Relaxed structures: MgP2

In MgP2, every P atom was replaced by As or Sb. Each began in the structure of MgP2, and the atoms and the lattice relaxed within its symmetry.

MgP2 (Cmce), relaxed in PBEsol (VASP):
{"group": "Cmce", "cell": {"a": 7.415, "b": 8.274, "c": 10.807}, "sites": [["Mg", "4a", 0, 0, 0], ["Mg", "8f", 0, 0.1872, 0.6429], ["P", "8f", 0, 0.2217, 0.3858], ["P", "16g", 0.2308, 0.0618, 0.3508]]}

MgP2 (Cmce), relaxed in TM (VASP):
{"group": "Cmce", "cell": {"a": 7.393, "b": 8.241, "c": 10.8}, "sites": [["Mg", "4a", 0, 0, 0], ["Mg", "8f", 0, 0.1883, 0.6432], ["P", "8f", 0, 0.2218, 0.3852], ["P", "16g", 0.2307, 0.0608, 0.3506]]}

MgAs2 (Cmce), relaxed in PBEsol (VASP):
{"group": "Cmce", "cell": {"a": 7.883, "b": 8.552, "c": 11.4}, "sites": [["As", "8f", 0, 0.2286, 0.3838], ["As", "16g", 0.2333, 0.0443, 0.3563], ["Mg", "4a", 0, 0, 0], ["Mg", "8f", 0, 0.1982, 0.6428]]}

MgAs2 (Cmce), relaxed in TM (VASP):
{"group": "Cmce", "cell": {"a": 7.851, "b": 8.513, "c": 11.38}, "sites": [["As", "8f", 0, 0.2283, 0.3835], ["As", "16g", 0.2332, 0.0441, 0.356], ["Mg", "4a", 0, 0, 0], ["Mg", "8f", 0, 0.1989, 0.643]]}

MgSb2 (Cmce), relaxed in PBEsol (VASP):
{"group": "Cmce", "cell": {"a": 8.696, "b": 9.067, "c": 12.683}, "sites": [["Mg", "4a", 0, 0, 0], ["Mg", "8f", 0, 0.2208, 0.6428], ["Sb", "8f", 0, 0.233, 0.3804], ["Sb", "16g", 0.2366, 0.0172, 0.3613]]}

MgSb2 (Cmce), relaxed in TM (VASP):
{"group": "Cmce", "cell": {"a": 8.665, "b": 9.031, "c": 12.617}, "sites": [["Mg", "4a", 0, 0, 0], ["Mg", "8f", 0, 0.222, 0.6427], ["Sb", "8f", 0, 0.2326, 0.3804], ["Sb", "16g", 0.2364, 0.0172, 0.3613]]}

MgAs2 (Cmce), held on the lattice of MgP2, relaxed in r2SCAN (VASP):
{"group": "Cmce", "cell": {"a": 7.435, "b": 8.321, "c": 10.862}, "sites": [["As", "8f", 0, 0.231, 0.386], ["As", "16g", 0.2339, 0.0419, 0.358], ["Mg", "4a", 0, 0, 0], ["Mg", "8f", 0, 0.2049, 0.642]]}

MgAs2 (Cmce), held on the lattice of MgP2, relaxed in PBEsol (VASP):
{"group": "Cmce", "cell": {"a": 7.415, "b": 8.274, "c": 10.807}, "sites": [["As", "8f", 0, 0.233, 0.3845], ["As", "16g", 0.2336, 0.0391, 0.359], ["Mg", "4a", 0, 0, 0], ["Mg", "8f", 0, 0.2074, 0.641]]}

MgAs2 (Cmce), held on the lattice of MgP2, relaxed in TM (VASP):
{"group": "Cmce", "cell": {"a": 7.393, "b": 8.241, "c": 10.801}, "sites": [["As", "8f", 0, 0.232, 0.3847], ["As", "16g", 0.2336, 0.0387, 0.3587], ["Mg", "4a", 0, 0, 0], ["Mg", "8f", 0, 0.2085, 0.6414]]}
